Relaxed point defects in ZnAgInTe3 (I-42d)

Each is one defect in a periodic cell, named by the atoms that it adds and removes. Nearby atoms may have rearranged, and its site needn't be the most stable one. Unless it was free, the lattice is the bulk crystal's, which may come from another functional.

Ag in place of one Zn atom (Ag17In16Te48Zn15, charge -1), relaxed in r2SCAN:
96
Lattice="0 12.7199 0 12.7199 6.36 0 3.18 -3.18 -19.0754" pbc="T T T"
Zn 6.356 -0.003 -19.071
Zn 9.556 3.151 -19.036
Zn 15.88 3.214 -19.04
Te 4.764 1.598 -17.629
Te 11.155 1.562 -17.612
Te 8.032 4.7 -17.576
Te 14.282 4.8 -17.613
Te 4.683 8.024 -17.578
Te 11.104 7.967 -17.622
Te 7.954 11.124 -17.626
Te 14.324 11.116 -17.62
Ag 3.186 0.007 -16.015
Ag 3.172 6.36 -16.002
Ag 9.547 6.355 -15.994
Ag 9.534 12.713 -16.013
In 6.405 3.163 -15.943
In 12.719 3.179 -15.925
In 12.714 9.538 -15.938
In 6.314 9.555 -15.943
Te 8.021 1.56 -14.282
Te 4.718 4.756 -14.328
Te 11.071 4.771 -14.291
Te 14.374 7.949 -14.308
Te 8 7.963 -14.325
Te 11.061 11.127 -14.303
Te 4.694 11.155 -14.285
Te 14.368 14.302 -14.294
In 6.356 6.36 -12.711
In 12.732 6.353 -12.68
In 6.357 12.716 -12.665
In 12.708 12.721 -12.679
Ag 3.189 3.183 -12.626
Ag 9.54 3.173 -12.611
Ag 3.179 9.537 -12.614
Ag 9.53 9.53 -12.618
Te 4.757 1.592 -10.986
Te 7.955 4.779 -11.006
Te 14.321 4.766 -10.981
Te 4.772 7.948 -10.997
Te 11.128 7.948 -10.998
Te 7.958 11.122 -10.982
Te 14.322 11.132 -11.001
Te 11.123 14.31 -10.978
Zn 6.356 3.193 -9.552
Zn 3.18 -0.001 -9.533
Zn 3.179 6.367 -9.549
Zn 9.538 6.361 -9.55
Zn 6.363 9.533 -9.526
Zn 12.729 9.536 -9.547
Zn 9.533 12.721 -9.535
Zn 12.726 15.895 -9.523
Te 1.591 1.578 -8.086
Te 4.763 4.785 -8.095
Te 11.12 4.778 -8.09
Te 1.603 7.944 -8.078
Te 7.96 7.937 -8.083
Te 4.762 11.129 -8.079
Te 11.135 11.134 -8.097
Te 7.941 14.314 -8.098
Ag 12.723 6.348 -6.466
Ag 6.346 6.37 -6.466
Ag 6.359 12.722 -6.473
Ag 12.714 12.724 -6.471
In 3.18 3.185 -6.401
In 9.523 3.189 -6.395
In 3.18 9.543 -6.365
In 9.557 9.539 -6.396
Te 4.776 1.538 -4.784
Te 1.58 4.825 -4.783
Te 7.943 4.847 -4.769
Te 4.782 7.898 -4.752
Te 11.136 7.876 -4.772
Te 1.579 11.189 -4.755
Te 7.966 11.193 -4.796
Te 11.112 14.252 -4.795
In 6.36 3.186 -3.135
Ag 3.181 6.339 -3.087
Ag 9.541 6.362 -3.063
In 12.718 9.537 -3.136
In 6.362 9.587 -3.127
Ag 3.187 12.738 -3.086
Ag 9.541 12.722 -3.084
In 12.716 15.861 -3.132
Te 1.582 1.583 -1.455
Te 1.521 7.857 -1.504
Te 7.925 7.93 -1.459
Te 11.091 11.107 -1.458
Te 4.829 11.215 -1.493
Te 7.985 14.334 -1.46
Te 11.153 17.511 -1.46
Te 4.774 4.774 -1.447
Ag 3.166 9.533 -0.002
Zn 9.49 9.528 -0.002
Zn 6.378 12.748 -0.039
Zn 12.689 12.698 -0.035
Zn 9.583 15.915 -0.005

Ag in place of one In atom (Ag17In15Te48Zn16, charge -2), relaxed in r2SCAN:
96
Lattice="0 12.7199 0 12.7199 6.36 0 3.18 -3.18 -19.0754" pbc="T T T"
Te 4.76 1.604 -17.626
Te 11.117 1.592 -17.62
Te 7.955 4.763 -17.638
Te 14.318 4.763 -17.615
Te 4.765 7.958 -17.638
Te 11.128 7.956 -17.634
Te 7.952 11.114 -17.622
Te 14.313 11.122 -17.63
Ag 3.191 -0.003 -16.009
Ag 3.174 6.37 -16.022
Ag 9.539 6.357 -16.025
Ag 9.532 12.715 -16.013
In 6.358 3.189 -15.936
In 12.717 3.174 -15.923
In 6.355 9.533 -15.924
In 12.722 9.534 -15.934
Te 8.007 1.588 -14.317
Te 4.712 4.789 -14.317
Te 11.066 4.778 -14.309
Te 8.016 7.938 -14.309
Te 14.37 7.937 -14.311
Te 4.71 11.132 -14.297
Te 11.069 11.131 -14.318
Te 14.373 14.303 -14.299
In 12.736 6.34 -12.651
In 6.366 12.727 -12.657
In 12.714 12.712 -12.66
Ag 3.185 3.183 -12.635
Ag 9.529 3.183 -12.619
In 6.346 6.377 -12.65
Ag 3.182 9.538 -12.588
Ag 9.554 9.531 -12.617
Te 4.77 1.615 -11.003
Te 7.961 4.777 -10.988
Te 14.324 4.772 -10.969
Te 4.76 7.946 -10.968
Te 11.127 7.944 -10.985
Te 7.978 11.13 -11.01
Te 14.312 11.107 -11.008
Te 11.108 14.311 -11.008
Zn 3.268 -0.039 -9.505
Zn 6.363 3.185 -9.517
Zn 3.089 6.399 -9.508
Zn 9.541 6.363 -9.505
Zn 12.733 9.531 -9.513
Zn 6.316 9.621 -9.504
Zn 9.539 12.721 -9.543
Zn 12.767 15.817 -9.5
Te 1.609 1.564 -8.089
Te 4.756 4.79 -8.097
Te 11.147 4.771 -8.094
Te 1.62 7.971 -8.058
Te 7.932 7.954 -8.093
Te 4.742 11.107 -8.062
Te 11.112 11.125 -8.084
Te 7.969 14.313 -8.08
Ag 6.338 12.704 -6.521
Ag 12.734 12.739 -6.523
In 3.18 3.185 -6.398
Ag 12.743 6.333 -6.434
Ag 6.331 6.388 -6.438
Ag 3.18 9.544 -6.38
In 9.5 9.554 -6.387
In 9.583 15.894 -6.386
Te 4.767 1.511 -4.773
Te 7.962 4.829 -4.788
Te 1.588 4.85 -4.771
Te 4.736 7.888 -4.787
Te 11.117 7.894 -4.787
Te 1.619 11.191 -4.785
Te 7.923 11.201 -4.76
Te 11.157 14.239 -4.76
In 6.356 3.183 -3.174
In 6.317 9.453 -3.209
In 12.723 9.539 -3.175
In 12.762 15.984 -3.208
Ag 3.22 6.376 -3.084
Ag 9.544 6.358 -3.08
Ag 3.139 12.7 -3.084
Ag 9.541 12.72 -3.093
Te 1.582 1.595 -1.45
Te 1.574 7.956 -1.479
Te 7.962 7.951 -1.452
Te 4.784 11.121 -1.479
Te 11.136 11.135 -1.463
Te 7.941 14.302 -1.463
Te 4.774 4.76 -1.445
Te 11.119 17.483 -1.448
Zn 3.176 3.177 0.001
Zn 0.009 6.377 -0.032
Zn 6.368 6.364 -0.027
Zn 12.705 6.36 -0.026
Zn 3.179 9.537 -0.04
Zn 9.547 9.536 -0.011
Zn 6.344 12.706 -0.029
Zn 9.532 15.898 -0.009

Ag in place of one In atom (Ag17In15Te48Zn16, charge -1, atomic moments summing to 0.7 μB), relaxed in r2SCAN:
96
Lattice="0 12.7199 0 12.7199 6.36 0 3.18 -3.18 -19.0754" pbc="T T T"
Zn 6.356 -0.002 -19.068
Te 4.755 1.601 -17.629
Te 11.119 1.592 -17.625
Te 7.956 4.769 -17.638
Te 14.316 4.765 -17.62
Te 4.763 7.956 -17.637
Te 11.124 7.957 -17.634
Te 7.954 11.118 -17.624
Te 14.314 11.123 -17.629
Ag 3.188 -0.002 -16.005
Ag 3.174 6.369 -16.017
Ag 9.54 6.359 -16.019
Ag 9.535 12.715 -16.011
In 6.359 3.187 -15.935
In 12.717 3.174 -15.921
In 6.355 9.536 -15.922
In 12.721 9.534 -15.932
Te 8.012 1.59 -14.316
Te 4.711 4.785 -14.314
Te 11.065 4.777 -14.306
Te 8.016 7.94 -14.307
Te 14.37 7.939 -14.308
Te 4.707 11.132 -14.295
Te 11.067 11.128 -14.316
Te 14.375 14.305 -14.296
In 12.735 6.34 -12.654
In 6.346 6.377 -12.654
In 6.366 12.728 -12.664
In 12.714 12.71 -12.666
Ag 3.185 3.183 -12.63
Ag 9.531 3.184 -12.616
Ag 3.183 9.538 -12.583
Ag 9.554 9.53 -12.615
Te 4.77 1.613 -10.998
Te 7.962 4.776 -10.988
Te 14.323 4.771 -10.967
Te 4.762 7.948 -10.964
Te 11.126 7.945 -10.981
Te 7.974 11.128 -11.011
Te 14.313 11.108 -11.002
Te 11.111 14.311 -11.007
Zn 9.539 12.72 -9.554
Zn 3.268 -0.04 -9.512
Zn 6.365 3.187 -9.524
Zn 3.094 6.398 -9.517
Zn 9.539 6.363 -9.513
Zn 12.73 9.531 -9.52
Zn 6.321 9.619 -9.514
Zn 12.765 15.821 -9.513
Te 1.611 1.559 -8.089
Te 4.755 4.796 -8.096
Te 11.151 4.773 -8.094
Te 7.926 7.949 -8.09
Te 1.606 7.961 -8.061
Te 4.758 11.115 -8.063
Te 11.118 11.13 -8.087
Te 7.962 14.309 -8.084
Ag 6.346 12.706 -6.509
Ag 12.722 12.742 -6.508
In 3.182 3.183 -6.408
In 9.561 3.189 -6.409
Ag 12.764 6.318 -6.434
Ag 6.315 6.399 -6.433
Ag 3.184 9.54 -6.419
In 9.522 9.537 -6.409
Te 4.764 1.507 -4.774
Te 1.592 4.852 -4.776
Te 7.943 4.851 -4.783
Te 4.711 7.922 -4.774
Te 11.139 7.869 -4.786
Te 1.652 11.155 -4.775
Te 7.947 11.188 -4.773
Te 11.129 14.254 -4.768
In 6.35 3.179 -3.173
In 6.336 9.484 -3.191
In 12.729 9.543 -3.175
In 12.748 15.954 -3.192
Ag 3.223 6.375 -3.075
Ag 9.545 6.36 -3.074
Ag 3.134 12.702 -3.072
Ag 9.538 12.719 -3.089
Te 1.581 1.593 -1.452
Te 1.576 7.946 -1.474
Te 7.959 7.95 -1.456
Te 4.782 11.128 -1.476
Te 11.132 11.13 -1.47
Te 7.943 14.305 -1.467
Te 11.12 17.481 -1.455
Te 4.773 4.764 -1.447
Zn 6.367 6.365 -0.019
Zn 12.705 6.359 -0.02
Zn 3.178 9.538 -0.031
Zn 9.545 9.54 -0.006
Zn 6.35 12.714 -0.025
Zn 12.719 12.729 -0.029
Zn 9.534 15.892 -0.005

Zn in place of one Te atom (Ag16In16Te47Zn17, charge +2), relaxed in r2SCAN:
96
Lattice="0 12.7199 0 12.7199 6.36 0 3.18 -3.18 -19.0754" pbc="T T T"
Te 14.28 4.722 -17.716
Te 4.745 7.925 -17.66
Te 11.074 1.623 -17.628
Te 7.815 4.643 -17.625
Te 11.08 7.896 -17.617
Te 8.053 11.103 -17.595
Te 14.215 11.223 -17.601
Ag 9.425 6.277 -16.059
Zn 5.015 0.777 -15.965
Ag 3.193 6.367 -16.003
In 6.418 9.44 -16.015
In 12.658 9.524 -15.958
In 6.302 3.034 -15.865
In 12.693 3.171 -15.931
Ag 9.555 12.776 -15.95
Ag 2.657 -0.352 -15.644
Te 4.869 11.205 -14.363
Te 4.736 4.801 -14.33
Te 11.083 4.825 -14.34
Te 8.045 7.95 -14.314
Te 11.085 11.149 -14.307
Te 14.388 14.33 -14.334
Te 8.155 1.661 -14.192
Te 14.373 8.074 -14.243
In 6.373 6.374 -12.675
In 12.71 6.39 -12.658
Ag 3.159 9.599 -12.662
In 12.744 12.74 -12.672
Ag 3.278 3.27 -12.568
Ag 9.564 9.555 -12.627
In 6.51 12.815 -12.56
Ag 9.669 3.294 -12.518
Te 4.774 1.606 -10.979
Te 7.963 4.806 -10.979
Te 14.335 4.804 -11.013
Te 4.764 8.013 -11.049
Te 11.118 7.974 -10.99
Te 8.004 11.109 -10.965
Te 14.332 11.155 -10.994
Te 11.163 14.315 -10.968
Zn 3.192 6.409 -9.572
Zn 3.185 0.01 -9.53
Zn 6.371 3.207 -9.531
Zn 9.548 6.381 -9.525
Zn 6.362 9.542 -9.532
Zn 12.73 9.56 -9.55
Zn 9.561 12.738 -9.521
Zn 12.752 15.918 -9.538
Te 1.593 1.6 -8.108
Te 4.771 4.812 -8.117
Te 11.149 4.795 -8.102
Te 1.614 7.966 -8.1
Te 7.952 7.956 -8.086
Te 4.776 11.146 -8.1
Te 11.134 11.141 -8.092
Te 7.955 14.32 -8.102
Ag 6.345 6.382 -6.488
Ag 12.717 6.394 -6.489
Ag 6.361 12.735 -6.497
Ag 12.704 12.766 -6.518
In 3.197 3.195 -6.443
In 9.549 3.205 -6.431
In 3.191 9.557 -6.405
In 9.532 9.566 -6.406
Te 4.757 1.523 -4.797
Te 1.591 4.868 -4.845
Te 7.964 4.87 -4.808
Te 4.76 7.887 -4.773
Te 11.116 7.893 -4.785
Te 1.606 11.24 -4.799
Te 7.941 11.222 -4.781
Te 11.123 14.256 -4.799
In 12.735 9.579 -3.255
In 6.392 3.181 -3.238
In 6.353 9.556 -3.181
In 12.714 15.943 -3.236
Ag 3.158 6.337 -3.124
Ag 9.526 6.385 -3.088
Ag 3.198 12.72 -3.068
Ag 9.552 12.732 -3.096
Te 1.523 1.577 -1.496
Te 4.766 4.759 -1.51
Te 1.545 7.924 -1.515
Te 7.894 7.926 -1.473
Te 11.1 11.071 -1.488
Te 7.944 14.317 -1.486
Te 11.117 17.492 -1.5
Te 4.762 11.113 -1.444
Zn 3.566 2.726 -0.428
Zn 12.223 13.12 -0.414
Zn 6.319 6.364 0.001
Zn 3.149 9.503 -0.024
Zn 9.454 9.522 -0.025
Zn 6.408 12.684 -0.044
Zn 9.46 15.975 -0.035
Zn 12.713 19.016 -0.043

Zn in place of one Te atom (Ag16In16Te47Zn17, charge -2), relaxed in r2SCAN:
96
Lattice="0 12.7199 0 12.7199 6.36 0 3.18 -3.18 -19.0754" pbc="T T T"
Zn 6.342 6.348 -19.056
Zn 3.281 9.416 -19.065
Zn 9.551 9.557 -19.06
Zn 6.441 -0.057 -19.034
Zn 3.218 3.111 -19.021
Zn 9.566 3.163 -19.046
Te 14.302 4.686 -17.712
Te 11.157 1.566 -17.617
Te 7.964 4.742 -17.624
Te 11.145 7.937 -17.618
Te 4.9 7.982 -17.611
Te 7.971 11.067 -17.617
Te 14.346 11.105 -17.611
Te 4.798 1.511 -17.545
Ag 2.93 0.05 -16.079
Ag 3.296 6.366 -16.092
Ag 9.505 6.38 -15.99
Ag 9.455 12.771 -16.031
In 6.431 3.139 -15.869
In 12.745 3.169 -15.914
In 12.693 9.566 -15.903
In 6.056 9.961 -15.615
Te 7.982 8.01 -14.362
Zn 3.917 -1.618 -14.341
Te 4.735 4.771 -14.309
Te 11.077 4.766 -14.316
Te 14.381 8.019 -14.259
Te 10.995 11.14 -14.313
Te 14.405 14.243 -14.336
Te 7.954 1.52 -14.236
In 6.006 12.29 -12.999
In 6.437 6.393 -12.743
In 12.73 6.354 -12.691
In 12.697 12.695 -12.707
Ag 9.502 3.166 -12.64
Ag 9.475 9.52 -12.585
Ag 3.294 3.174 -12.532
Ag 2.946 9.52 -12.523
Te 4.805 8.031 -11.07
Te 4.886 1.56 -10.996
Te 7.963 4.791 -10.987
Te 11.148 7.97 -10.998
Te 14.34 11.149 -11.002
Te 7.947 11.198 -11.012
Te 11.137 14.323 -11.002
Te 14.292 4.855 -10.889
Zn 6.335 3.196 -9.558
Zn 3.212 6.433 -9.604
Zn 9.558 6.374 -9.561
Zn 6.444 9.596 -9.576
Zn 9.527 12.711 -9.572
Zn 3.274 0.126 -9.535
Zn 12.756 9.545 -9.534
Zn 12.698 15.913 -9.517
Te 4.766 4.836 -8.098
Te 11.117 4.788 -8.057
Te 7.969 7.941 -8.088
Te 1.614 7.965 -8.103
Te 4.789 11.147 -8.093
Te 11.152 11.145 -8.093
Te 7.968 14.328 -8.092
Te 1.615 1.603 -8.05
Ag 6.377 6.373 -6.466
Ag 12.736 6.359 -6.456
Ag 6.381 12.731 -6.48
Ag 12.759 12.718 -6.495
In 3.208 3.225 -6.397
In 9.533 3.179 -6.377
In 9.563 9.549 -6.414
In 3.206 9.566 -6.412
Te 4.788 1.54 -4.775
Te 1.596 4.838 -4.758
Te 7.945 4.836 -4.752
Te 4.775 7.895 -4.777
Te 11.139 7.892 -4.765
Te 1.604 11.181 -4.753
Te 7.968 11.191 -4.777
Te 11.165 14.238 -4.788
In 6.373 3.172 -3.113
Ag 3.206 6.354 -3.076
Ag 9.555 6.358 -3.069
In 6.365 9.547 -3.146
In 12.753 9.517 -3.129
Ag 3.207 12.72 -3.07
Ag 9.585 12.704 -3.092
In 12.749 15.858 -3.126
Te 7.945 7.934 -1.464
Te 11.158 11.121 -1.451
Te 7.992 14.284 -1.468
Te 11.157 17.478 -1.477
Te 1.609 1.572 -1.444
Te 4.786 4.78 -1.442
Te 1.597 7.888 -1.437
Te 4.794 11.125 -1.45
Zn 9.539 9.529 -0.015
Zn 9.578 15.882 -0.005

Zn in place of one Te atom (Ag16In16Te47Zn17, charge -4), relaxed in r2SCAN:
96
Lattice="0 12.7199 0 12.7199 6.36 0 3.18 -3.18 -19.0754" pbc="T T T"
Zn 9.382 3.237 -19.051
Zn 3.246 3.231 -18.967
Zn 6.378 6.34 -19.041
Zn 9.552 9.537 -19.028
Zn 5.627 -0.179 -18.37
Te 14.284 11.377 -17.803
Te 14.283 4.689 -17.669
Te 11 1.637 -17.6
Te 4.764 7.972 -17.634
Te 11.19 7.974 -17.617
Te 7.938 11.101 -17.606
Zn 4.344 1.791 -17.486
Te 7.926 4.819 -17.549
Ag 3.847 -0.551 -16.479
In 6.185 2.907 -16.062
In 13.046 9.533 -16.112
Ag 3.222 6.331 -15.984
Ag 9.675 6.272 -15.988
In 12.63 3.208 -15.903
In 6.457 9.451 -15.9
Ag 9.573 12.605 -15.918
Te 15.256 8.065 -15.25
Te 11.245 10.95 -14.38
Te 4.812 4.84 -14.271
Te 8.139 7.907 -14.28
Te 14.366 14.309 -14.332
Te 8.146 1.594 -14.237
Te 11.259 4.89 -14.211
Te 4.79 10.965 -14.189
In 13.184 6.999 -12.968
Ag 3.178 3.063 -12.827
In 6.389 6.399 -12.683
In 6.452 12.734 -12.724
In 12.744 12.666 -12.736
Ag 9.662 3.286 -12.63
Ag 9.641 9.518 -12.566
Ag 3.046 9.519 -12.498
Te 14.315 11.003 -11.07
Te 4.729 1.526 -11.041
Te 7.954 4.766 -10.979
Te 14.201 4.832 -11.001
Te 4.753 7.936 -10.957
Te 7.967 11.096 -10.981
Te 11.164 14.271 -11.012
Te 11.069 7.87 -10.89
Zn 3.133 -0.098 -9.582
Zn 6.318 3.149 -9.612
Zn 3.156 6.271 -9.6
Zn 12.602 9.511 -9.569
Zn 9.545 12.713 -9.57
Zn 12.765 15.889 -9.568
Zn 9.473 6.389 -9.488
Zn 6.336 9.535 -9.518
Te 1.581 1.591 -8.13
Te 4.737 4.727 -8.095
Te 11.078 4.731 -8.09
Te 1.593 7.869 -8.1
Te 4.759 11.135 -8.061
Te 11.11 11.168 -8.053
Te 7.935 14.302 -8.119
Te 7.858 7.935 -8.012
Ag 12.669 6.38 -6.547
Ag 6.325 12.774 -6.468
In 3.113 3.16 -6.389
In 9.489 3.185 -6.38
Ag 6.254 6.337 -6.428
In 3.166 9.494 -6.419
In 9.493 9.559 -6.409
Ag 12.704 12.731 -6.413
Te 1.566 11.206 -4.87
Te 11.104 7.904 -4.819
Te 7.884 11.194 -4.783
Te 11.088 14.261 -4.756
Te 4.745 1.567 -4.747
Te 1.565 4.82 -4.727
Te 7.849 4.8 -4.745
Te 4.701 7.866 -4.71
Ag 9.466 6.409 -3.151
In 12.729 15.935 -3.169
In 6.327 9.536 -3.114
In 12.655 9.529 -3.094
Ag 3.151 12.679 -3.117
Ag 9.467 12.728 -3.074
In 6.183 3.28 -3
Ag 3.167 6.299 -2.954
Te 11.054 17.522 -1.553
Te 1.54 1.519 -1.504
Te 1.562 8.009 -1.478
Te 11.075 11.167 -1.483
Te 7.876 14.338 -1.472
Te 7.905 7.926 -1.447
Te 4.761 11.161 -1.447
Te 4.588 4.714 -1.224
Zn 12.667 6.312 -0.083
Zn 9.54 9.546 -0.033
Zn 9.391 16.028 -0.035

Zn in place of one Te atom (Ag16In16Te47Zn17, charge +1, atomic moments summing to 0.6 μB), relaxed in r2SCAN:
96
Lattice="0 12.7199 0 12.7199 6.36 0 3.18 -3.18 -19.0754" pbc="T T T"
Zn 12.658 6.33 -19.064
Zn 9.461 3.207 -19.043
Zn 6.362 6.34 -19.036
Te 14.346 4.776 -17.681
Te 11.091 1.654 -17.606
Te 7.823 4.677 -17.567
Te 11.097 7.902 -17.607
Te 4.767 7.961 -17.635
Te 8.059 11.068 -17.605
Te 14.228 11.236 -17.583
Zn 5.162 0.83 -17.186
Ag 9.457 6.295 -16.026
Ag 3.207 6.399 -15.99
In 6.421 9.487 -15.954
Ag 9.543 12.753 -15.971
Ag 3.051 -0.164 -15.853
In 6.143 3.015 -15.919
In 12.738 3.204 -15.927
In 12.674 9.523 -15.939
Te 8.054 1.653 -14.288
Te 4.689 4.802 -14.294
Te 11.095 4.811 -14.325
Te 8.042 7.934 -14.291
Te 14.417 8.022 -14.317
Te 11.076 11.141 -14.302
Te 4.834 11.175 -14.336
Te 14.39 14.342 -14.309
In 6.358 6.362 -12.673
In 12.753 6.385 -12.69
Ag 3.21 9.604 -12.654
In 12.734 12.739 -12.676
In 6.455 0.069 -12.639
Ag 3.211 3.233 -12.568
Ag 9.591 3.24 -12.597
Ag 9.553 9.551 -12.605
Te 4.772 1.598 -10.986
Te 7.962 4.787 -10.99
Te 14.339 4.793 -11.007
Te 4.769 7.992 -11.014
Te 11.145 7.96 -11.004
Te 7.979 11.129 -10.971
Te 14.314 11.153 -10.979
Te 11.129 14.321 -10.993
Zn 3.191 6.395 -9.559
Zn 12.723 15.921 -9.556
Zn 3.192 0.01 -9.529
Zn 6.366 3.194 -9.539
Zn 9.553 6.372 -9.55
Zn 6.368 9.543 -9.523
Zn 12.726 9.548 -9.534
Zn 9.551 12.734 -9.529
Te 1.598 1.594 -8.091
Te 4.776 4.803 -8.105
Te 11.127 4.787 -8.09
Te 7.965 7.948 -8.086
Te 1.594 7.964 -8.106
Te 4.775 11.144 -8.077
Te 11.131 11.142 -8.084
Te 7.955 14.317 -8.089
Ag 6.358 6.381 -6.476
Ag 12.706 6.39 -6.485
Ag 6.37 12.734 -6.475
Ag 12.713 12.754 -6.496
In 3.193 3.199 -6.423
In 9.524 3.205 -6.397
In 3.183 9.539 -6.402
In 9.535 9.561 -6.398
Te 4.769 1.538 -4.784
Te 7.928 4.85 -4.76
Te 1.594 4.864 -4.808
Te 4.756 7.875 -4.759
Te 11.116 7.892 -4.771
Te 1.584 11.211 -4.799
Te 7.945 11.208 -4.762
Te 11.12 14.252 -4.782
In 6.359 9.536 -3.157
In 12.755 9.545 -3.213
In 12.708 15.928 -3.193
In 6.327 3.196 -3.137
Ag 3.195 6.309 -3.067
Ag 9.527 6.37 -3.078
Ag 3.225 12.674 -3.116
Ag 9.557 12.718 -3.072
Te 1.575 1.528 -1.53
Te 1.572 7.934 -1.479
Te 11.122 11.071 -1.461
Te 7.948 14.312 -1.467
Te 11.121 17.499 -1.471
Te 4.702 4.725 -1.378
Te 7.907 7.916 -1.447
Te 4.767 11.108 -1.446
Zn 12.257 13.117 -0.377
Zn 3.215 2.946 -0.03
Zn 0.017 12.691 -0.044
Zn 6.408 12.671 -0.04
Zn 9.456 15.981 -0.015

Zn in place of one Te atom (Ag16In16Te47Zn17, charge -1, atomic moments summing to 0.5 μB), relaxed in r2SCAN:
96
Lattice="0 12.7199 0 12.7199 6.36 0 3.18 -3.18 -19.0754" pbc="T T T"
Zn 12.733 6.352 -19.064
Zn 12.737 12.692 -19.061
Zn 6.426 -0.055 -19.039
Zn 3.211 3.112 -19.031
Zn 9.565 3.157 -19.048
Zn 9.545 9.539 -19.042
Te 14.322 4.682 -17.672
Te 4.819 7.879 -17.714
Te 11.127 1.55 -17.597
Te 7.973 4.732 -17.607
Te 11.143 7.932 -17.6
Te 7.939 11.054 -17.596
Te 14.341 11.09 -17.611
Te 4.796 1.51 -17.547
Ag 3.248 6.347 -16.054
Ag 3.024 -0.012 -16.043
Ag 9.487 6.402 -15.976
Ag 9.461 12.723 -15.997
In 6.42 3.131 -15.868
In 12.706 3.176 -15.922
In 12.732 9.528 -15.901
In 5.999 9.733 -15.855
Te 7.933 8.052 -14.388
Te 4.733 4.768 -14.308
Te 11.04 4.766 -14.307
Te 14.414 7.953 -14.256
Zn 4.357 11.121 -14.335
Te 11.067 11.139 -14.309
Te 14.427 14.313 -14.348
Te 7.921 1.477 -14.218
In 5.971 12.508 -12.768
In 6.42 6.403 -12.742
In 12.701 6.358 -12.688
In 12.738 12.735 -12.704
Ag 9.476 3.137 -12.643
Ag 3.251 3.188 -12.56
Ag 9.477 9.547 -12.627
Ag 3.041 9.575 -12.569
Te 4.801 8.033 -11.064
Te 7.972 4.807 -11.002
Te 11.125 7.985 -11.018
Te 7.933 11.205 -11.032
Te 14.345 11.169 -11.001
Te 11.137 14.328 -11.007
Te 4.818 1.657 -10.902
Te 14.314 4.859 -10.937
Zn 3.208 6.436 -9.583
Zn 9.566 6.382 -9.56
Zn 6.432 9.6 -9.573
Zn 12.741 9.559 -9.559
Zn 9.525 12.719 -9.57
Zn 3.224 0.108 -9.506
Zn 6.382 3.25 -9.506
Zn 12.725 15.908 -9.542
Te 1.576 1.612 -8.053
Te 11.137 4.788 -8.084
Te 4.767 4.853 -8.078
Te 1.611 7.969 -8.092
Te 7.969 7.952 -8.098
Te 11.139 11.147 -8.107
Te 4.78 11.152 -8.094
Te 7.975 14.333 -8.085
Ag 6.386 6.392 -6.457
Ag 6.378 12.733 -6.48
Ag 12.736 12.722 -6.5
In 3.198 3.215 -6.401
In 9.559 3.187 -6.384
Ag 12.725 6.351 -6.446
In 3.207 9.563 -6.398
In 9.56 9.552 -6.413
Te 4.782 1.538 -4.778
Te 1.583 4.837 -4.771
Te 7.95 4.833 -4.764
Te 4.784 7.899 -4.763
Te 11.13 7.893 -4.767
Te 7.969 11.198 -4.777
Te 11.155 14.232 -4.779
Te 1.599 11.183 -4.749
In 6.374 3.171 -3.124
Ag 3.209 6.331 -3.093
Ag 9.54 6.364 -3.075
In 6.387 9.545 -3.141
In 12.74 9.523 -3.135
Ag 3.206 12.719 -3.068
Ag 9.565 12.713 -3.075
In 12.745 15.858 -3.128
Te 1.599 7.866 -1.455
Te 4.802 11.122 -1.453
Te 11.121 17.461 -1.483
Te 1.6 1.572 -1.448
Te 4.784 4.769 -1.44
Te 7.958 7.934 -1.441
Te 11.147 11.12 -1.447
Te 7.966 14.281 -1.449
Zn 3.213 9.476 -0.034
Zn 0.05 12.616 -0.036
